Relaxed structures from a DFT study of the aqueous cleavage of the Si-O bond of Si-OH at a corner of the cage Si4O6, whose other corners bear H (a cluster model of SiO2) by HF; 3 further explicit waters

They can include metastable forms and fragments. Learned potentials proposed many of the starting structures.

The reactants' complex (1 F, 11 H, 10 O and 4 Si atoms, singlet), relaxed in B3LYP-D4 in a continuum of water:
26
pbc="F F F"
O 0.335 2.223 -1.165
Si 0.802 2.369 0.419
O 2.454 2.476 0.37
Si 3.296 1.273 -0.405
O 2.637 1.209 -1.927
Si 1 0.999 -2.064
O 0.67 -0.383 -1.196
Si 1.18 -0.476 0.391
O 0.915 -1.845 1.124
O 0.485 0.876 1.084
O 2.792 -0.123 0.326
F -1.154 -3.038 1.645
O -2.286 0.662 1.753
O -2.791 -1.631 0.62
O -1.904 -1.442 -1.823
H 0.156 3.464 1.127
H 4.738 1.463 -0.395
H 0.52 0.947 -3.437
H 0.03 -2.337 1.337
H -2.083 -2.294 1.095
H -1.313 0.738 1.682
H -2.475 0.649 2.704
H -2.496 -1.553 -0.348
H -2.649 -0.723 1.051
H -0.964 -1.203 -1.696
H -1.893 -2.301 -2.274

The products' complex (1 F, 11 H, 10 O and 4 Si atoms, singlet), relaxed in B3LYP-D4 in a continuum of water:
26
pbc="F F F"
O -2.013 1.824 -1.642
Si -0.639 2.765 -1.712
O -0.749 3.757 -0.387
Si -0.855 2.951 1.07
O -2.281 2.088 0.96
Si -2.322 0.962 -0.255
O -1.014 -0.013 -0.039
Si 0.575 0.592 -0.189
O 1.589 -2.607 1.218
O 0.608 1.74 -1.436
O 0.33 1.846 1.058
F 0.969 -0.63 -1.325
O -0.97 -2.473 1.333
O 1.817 -0.04 0.762
O 1.91 -3.192 -1.249
H -0.529 3.502 -2.965
H -0.856 3.868 2.206
H -3.581 0.23 -0.31
H 1.777 -1.613 1.122
H 2.827 -3.294 -1.552
H -1.119 -1.647 0.819
H 1.649 -2.279 -1.496
H 1.942 0.466 1.581
H 0.563 -2.655 1.316
H -1.418 -3.174 0.833
H 1.79 -2.976 0.279

An intermediate (1 F, 11 H, 10 O and 4 Si atoms, singlet), relaxed in B3LYP-D4 in a continuum of water:
26
pbc="F F F"
O 2.645 -2.449 0.575
Si 2.114 -1.366 1.726
O 0.572 -1.886 2.094
Si -0.484 -1.898 0.807
O 0.21 -2.941 -0.29
Si 1.729 -2.496 -0.817
O 1.611 -0.971 -1.354
Si 1.004 0.381 -0.437
O -0.06 0.883 -1.935
O 1.962 0.068 0.988
O -0.427 -0.419 0.143
F 2.131 1.449 -1.071
O -2.583 1.322 -1.588
O -2.285 1.964 1.086
O 0.301 1.942 0.447
H 2.979 -1.357 2.904
H -1.823 -2.328 1.2
H 2.266 -3.443 -1.79
H -1.061 1.028 -1.805
H -0.667 1.949 0.705
H -3.12 0.524 -1.717
H -2.532 1.294 1.745
H -2.646 2.801 1.418
H -2.636 1.523 -0.625
H 0.513 2.8 0.045
H 0.286 1.627 -2.455

An intermediate (1 F, 11 H, 10 O and 4 Si atoms, singlet), relaxed in B3LYP-D4 in a continuum of water:
26
pbc="F F F"
O -1.569 -0.256 2.765
Si -1.004 -1.472 1.784
O 0.413 -1.961 2.489
Si 1.549 -0.754 2.698
O 0.807 0.335 3.722
Si -0.566 1.031 3.103
O -0.165 1.668 1.648
Si 0.316 0.702 0.34
O 1.403 1.005 -0.914
O -0.594 -0.743 0.365
O 1.668 -0.008 1.265
F -0.863 1.464 -0.644
O 0.62 0.058 -3.222
O -1.345 1.693 -3.32
O -0.567 -1.951 -2.172
H -1.962 -2.558 1.615
H 2.797 -1.269 3.254
H -1.175 1.99 4.016
H 2.301 0.715 -0.691
H -1.303 1.795 -2.345
H 0.17 -0.812 -2.894
H 1.037 0.447 -2.383
H -1.151 2.571 -3.684
H -0.152 0.708 -3.422
H -0.035 -2.762 -2.131
H -0.633 -1.634 -1.242

An intermediate (1 F, 11 H, 10 O and 4 Si atoms, singlet), relaxed in B3LYP-D4 in a continuum of water:
26
pbc="F F F"
O -0.507 2.24 -2.077
Si -1.878 1.33 -2.359
O -2.929 1.787 -1.148
Si -2.401 1.468 0.39
O -0.949 2.275 0.515
Si 0.229 1.982 -0.618
O 0.52 0.359 -0.528
Si -0.76 -0.749 -0.526
O -0.135 -1.553 1.014
O -1.457 -0.204 -2.027
O -2.003 -0.126 0.424
F -0.54 -2.223 -1.178
O 2.106 -2.84 0.818
O 0.05 0.081 3.067
O 3.113 -0.76 -0.614
H -2.429 1.555 -3.69
H -3.356 1.857 1.419
H 1.428 2.787 -0.422
H -0.051 -0.94 1.809
H 0.716 -2.107 0.947
H 2.04 -3.652 0.292
H 2.587 -2.189 0.245
H 0.786 -0.137 3.661
H 0.227 0.989 2.773
H 3.344 -0.929 -1.54
H 2.247 -0.301 -0.648
